Relaxed structures: I41/amd Mo2N(001) on Pm-3m NbIr3(100)

4 cells of Mo2N(001) on 5 of NbIr3(100), with [010] along [012]; the film is strained by +2.1% and +2.1% in the plane and −1.9% along its normal. The learned potential PET-MAD placed the film on the substrate, for up to three pairs of terminations. DFT then relaxed up to 6 Å on each side of the interface, with the rest of the substrate held and the rest of the film rigid, and the same atoms of each slab alone.

The interface (45 Ir, 48 Mo, 24 N and 15 Nb atoms), relaxed in r2SCAN+rVV10:
132
Lattice="3.8878 7.7755 0 -7.7755 3.8878 0 0 0 35.84" pbc="T T F"
Ir -3.885 1.945 7.057
Ir 0.003 1.945 7.057
Ir -5.828 3.885 7.058
Ir -1.94 3.885 7.058
Ir -3.885 5.832 7.057
Ir 0.003 5.832 7.057
Ir -5.828 7.773 7.058
Ir -1.94 7.773 7.058
Ir 1.948 7.773 7.058
Ir -3.885 9.72 7.057
Nb -7.774 3.889 8.821
Nb -3.886 3.889 8.821
Nb 0.002 3.889 8.821
Nb -3.886 7.777 8.821
Nb 0.002 7.777 8.821
Ir -1.944 1.942 8.881
Ir -5.832 5.83 8.881
Ir -1.944 5.83 8.881
Ir 1.943 5.83 8.881
Ir -1.944 9.718 8.881
Ir 0 1.942 10.859
Ir -5.833 3.887 10.859
Ir -1.945 3.887 10.859
Ir 1.943 3.887 10.859
Ir -3.888 5.83 10.859
Ir 0 5.83 10.859
Ir -1.945 7.775 10.859
Ir 1.943 7.775 10.859
Ir -3.888 9.718 10.859
Ir 0 9.718 10.859
Ir -1.951 1.94 12.79
Nb -3.886 3.889 12.76
Nb -0.009 3.889 12.759
Ir -5.832 5.835 12.789
Ir -1.944 5.831 12.788
Ir 1.944 5.827 12.788
Nb -3.88 7.773 12.758
Nb -0.003 7.773 12.76
Nb 3.887 7.775 12.751
Ir -1.937 9.722 12.791
Ir -0.023 1.927 14.745
Ir -5.843 3.902 14.745
Ir 1.944 3.887 14.706
Ir 1.954 7.759 14.746
Ir -3.865 9.735 14.744
Ir -0.001 9.718 14.731
Ir -1.968 3.909 14.764
Ir -3.848 5.849 14.759
Ir -0.041 5.813 14.758
Ir -1.921 7.753 14.765
Ir -2.013 1.94 16.616
Ir 1.927 5.763 16.555
Ir -5.816 5.899 16.558
Ir -1.876 9.722 16.617
Nb -0.057 3.796 16.67
Nb -7.774 3.887 16.729
Nb -3.99 3.953 16.707
Nb 0.101 7.709 16.709
Nb -3.833 7.869 16.672
Ir -1.945 5.83 16.789
N -0.383 3.255 18.785
N -3.518 8.401 18.784
Mo -2.402 3.84 18.888
N -4.574 4.353 18.856
Mo 0.024 5.297 18.943
Mo -6.715 5.75 18.859
Mo 2.817 5.919 18.859
Mo -3.91 6.356 18.939
N 0.697 7.301 18.855
Mo -1.492 7.824 18.888
Mo -1.91 1.031 18.973
Mo -1.972 10.632 18.973
Mo -5.807 7.76 20.731
Mo -3.878 11.655 20.677
Mo -3.861 1.936 20.76
Mo -1.932 5.824 20.792
Mo -0.88 2.967 20.867
N -2.907 3.868 20.895
Mo -4.845 4.817 20.944
Mo 0.945 6.861 20.948
N -0.987 7.795 20.892
Mo -3.022 8.697 20.864
N -6.786 5.819 20.953
N 2.891 5.841 20.951
Mo -1.913 0.981 22.657
Mo -0.001 4.842 22.657
Mo -3.886 6.817 22.658
Mo -1.973 10.675 22.656
N -3.896 1.949 22.831
N 1.938 3.89 22.811
N 3.881 7.777 22.782
N -1.949 5.835 22.855
Mo -1.019 7.801 22.947
Mo 0.965 1.949 22.993
Mo -2.911 3.881 22.95
Mo 2.884 5.841 22.99
Mo -0.975 2.92 24.559
Mo -4.863 4.864 24.559
Mo 0.969 6.807 24.559
Mo -2.919 8.751 24.559
N -1.961 0.98 24.741
N -5.848 2.924 24.741
N -0.017 4.868 24.741
N -3.904 6.812 24.741
Mo 1.937 3.89 24.873
Mo -1.951 5.834 24.873
Mo 3.88 7.778 24.873
Mo -0.007 9.722 24.873
N -0.968 2.907 26.601
N -4.855 4.851 26.601
N 0.976 6.795 26.601
N -2.912 8.739 26.601
Mo 0.948 1.952 26.689
Mo -2.94 3.896 26.689
Mo 2.891 5.84 26.689
Mo -0.996 7.783 26.689
Mo -0.007 4.86 26.835
Mo -3.895 6.804 26.835
Mo 1.937 8.748 26.835
Mo -1.951 10.692 26.835
Mo -3.823 1.911 28.484
Mo -7.711 3.855 28.484
Mo -1.879 5.799 28.484
Mo -5.767 7.743 28.484
Mo -1.046 2.954 28.563
Mo -4.934 4.897 28.563
Mo 0.898 6.841 28.563
Mo -2.99 8.785 28.563
N 0.895 1.973 28.819
N -2.993 3.917 28.819
N 2.838 5.861 28.819
N -1.049 7.805 28.819

The strained slab of I41/amd Mo2N(001) alone (48 Mo and 24 N atoms), relaxed in r2SCAN+rVV10:
72
Lattice="3.8878 7.7755 0 -7.7755 3.8878 0 0 0 24" pbc="T T F"
N -0.972 2.929 6.946
N -4.86 4.873 6.945
N 0.971 6.817 6.945
N -2.916 8.761 6.946
Mo 0.976 1.97 7.186
Mo -2.913 3.914 7.186
Mo 2.918 5.858 7.186
Mo -0.968 7.801 7.186
Mo -1.927 0.972 7.315
Mo -5.815 2.915 7.315
Mo 0.017 4.859 7.315
Mo -3.871 6.804 7.315
Mo -3.868 1.95 8.922
Mo -7.756 3.894 8.922
Mo -1.924 5.838 8.922
Mo -5.812 7.781 8.922
Mo -0.973 2.906 9.071
Mo -4.861 4.85 9.07
Mo 0.971 6.794 9.07
Mo -2.917 8.738 9.071
N -2.902 3.876 9.16
N -6.79 5.82 9.16
N -0.958 7.764 9.16
N -4.846 9.708 9.16
Mo -1.933 0.969 10.898
Mo -5.821 2.914 10.898
Mo 0.011 4.858 10.898
Mo -3.877 6.801 10.898
N -3.88 1.943 11.028
N -7.768 3.887 11.028
N -1.937 5.831 11.028
N -5.824 7.775 11.028
Mo 0.963 1.963 11.211
Mo -2.925 3.906 11.211
Mo 2.907 5.85 11.211
Mo -0.981 7.794 11.211
Mo -0.969 2.921 12.781
Mo -4.856 4.865 12.781
Mo 0.975 6.809 12.781
Mo -2.913 8.753 12.781
N -1.954 0.982 12.963
N -5.842 2.926 12.963
N -0.01 4.87 12.963
N -3.898 6.813 12.963
Mo 0 0.004 13.095
Mo -3.888 1.948 13.095
Mo 1.943 3.892 13.095
Mo -1.944 5.836 13.095
N -0.961 2.909 14.823
N -4.849 4.853 14.823
N 0.983 6.797 14.823
N -2.905 8.741 14.823
Mo 0.954 1.954 14.911
Mo -2.933 3.897 14.911
Mo 2.898 5.841 14.911
Mo -0.989 7.785 14.911
Mo -1.944 0.974 15.057
Mo -5.832 2.918 15.057
Mo 0 4.862 15.057
Mo -3.888 6.806 15.057
Mo -3.816 1.913 16.706
Mo -7.704 3.857 16.706
Mo -1.872 5.801 16.706
Mo -5.76 7.744 16.706
Mo -1.039 2.955 16.785
Mo -4.927 4.899 16.785
Mo 0.905 6.843 16.785
Mo -2.983 8.787 16.785
N 0.901 1.975 17.041
N -2.986 3.919 17.041
N 2.845 5.863 17.041
N -1.043 7.807 17.041

The interface (45 Ir, 48 Mo, 24 N and 15 Nb atoms), relaxed in r2SCAN+rVV10:
132
Lattice="3.8878 7.7755 0 -7.7755 3.8878 0 0 0 35.84" pbc="T T F"
Nb -7.77 3.886 7.038
Nb -3.882 3.886 7.038
Nb 0.006 3.886 7.038
Nb -3.882 7.774 7.038
Nb 0.006 7.774 7.038
Ir -1.941 1.939 7.056
Ir -5.828 5.827 7.056
Ir -1.941 5.827 7.056
Ir 1.947 5.827 7.056
Ir -1.941 9.715 7.056
Ir 0.002 1.939 8.924
Ir -5.829 3.886 8.924
Ir -1.942 3.886 8.924
Ir -3.886 5.826 8.924
Ir 0.002 5.826 8.924
Ir -5.829 7.774 8.924
Ir -1.942 7.774 8.924
Ir 1.946 7.774 8.924
Ir -3.886 9.714 8.924
Ir 0.002 9.714 8.924
Ir -1.944 1.942 10.886
Nb -7.773 3.888 10.935
Nb -3.886 3.888 10.935
Nb 0.002 3.888 10.935
Ir -5.832 5.83 10.886
Ir -1.944 5.83 10.886
Ir 1.944 5.83 10.886
Nb -3.886 7.775 10.935
Nb 0.002 7.775 10.935
Ir -1.944 9.718 10.886
Ir -3.891 1.947 12.821
Ir 0.005 1.941 12.824
Ir -5.827 3.887 12.826
Ir -1.944 3.884 12.804
Ir 1.942 3.883 12.827
Ir -3.888 5.825 12.824
Ir 0.003 5.829 12.82
Ir -1.945 7.769 12.825
Ir 1.948 7.779 12.82
Ir -3.886 9.712 12.809
Ir -1.972 1.984 14.775
Nb -3.861 3.892 14.843
Nb -0.01 3.88 14.839
Ir -5.821 5.84 14.811
Ir -1.936 5.773 14.774
Ir 1.981 5.831 14.771
Nb -3.905 7.812 14.828
Ir -1.962 9.711 14.777
Nb -3.886 11.62 14.815
Nb 0.014 7.769 14.85
Ir -0.014 1.895 16.609
Ir 0.029 5.814 16.642
Ir -3.872 5.87 16.645
Ir -1.938 7.724 16.593
Ir 1.946 7.801 16.627
Ir -5.817 3.871 16.652
Ir 1.927 3.907 16.718
Ir -0.015 9.706 16.672
Ir -1.961 3.887 16.81
Ir -3.89 9.716 16.776
Mo -3.908 4.588 18.813
Mo 1.917 6.411 18.775
Mo -1.88 8.756 18.845
Mo 0.096 2.815 18.865
N -1.88 3.702 18.919
N -3.828 9.56 18.868
Mo -2.795 1.669 18.972
Mo -6.694 3.76 19.024
Mo -0.93 5.685 18.983
Mo -4.802 7.46 19.019
N 0.068 7.592 19.094
N -5.771 5.645 19.162
Mo -0.919 0.779 20.711
Mo -4.777 2.714 20.739
Mo 1.036 4.648 20.746
Mo -2.861 6.617 20.715
N 0.071 2.718 20.936
N -3.799 4.654 20.896
N 2.027 6.614 20.869
N -1.882 8.535 20.922
Mo -1.896 3.683 21.011
Mo -3.846 9.512 20.969
Mo -5.76 5.653 21.139
Mo 0.071 7.599 21.08
Mo -2.829 1.779 22.706
Mo -6.766 3.638 22.709
Mo -0.926 5.596 22.707
Mo -4.771 7.63 22.711
N -0.913 0.776 22.828
N -4.804 2.713 22.835
N 1.034 4.665 22.837
N -2.855 6.605 22.83
Mo 0.002 2.738 22.984
Mo -3.797 4.654 22.971
Mo 2.028 6.596 22.953
Mo -1.932 8.568 22.973
Mo -1.889 3.694 24.591
Mo -5.777 5.638 24.591
Mo 0.055 7.582 24.591
Mo -3.833 9.525 24.591
N -2.874 1.754 24.773
N -6.762 3.698 24.773
N -0.93 5.642 24.773
N -4.818 7.586 24.773
Mo -0.921 0.776 24.906
Mo -4.809 2.72 24.906
Mo 1.023 4.664 24.906
Mo -2.865 6.608 24.906
N -1.881 3.682 26.633
N -5.769 5.626 26.633
N 0.063 7.569 26.633
N -3.825 9.513 26.633
Mo 0.034 2.726 26.721
Mo -3.854 4.67 26.721
Mo 1.978 6.614 26.721
Mo -1.91 8.558 26.721
Mo -2.864 1.747 26.867
Mo -6.752 3.691 26.867
Mo -0.92 5.634 26.867
Mo -4.808 7.578 26.867
Mo -0.849 0.741 28.516
Mo -4.737 2.685 28.516
Mo 1.095 4.629 28.516
Mo -2.793 6.573 28.516
Mo -1.96 3.728 28.595
Mo -5.847 5.672 28.595
Mo -0.016 7.616 28.595
Mo -3.904 9.56 28.595
N -0.019 2.748 28.851
N -3.907 4.691 28.851
N 1.925 6.635 28.851
N -1.963 8.579 28.851
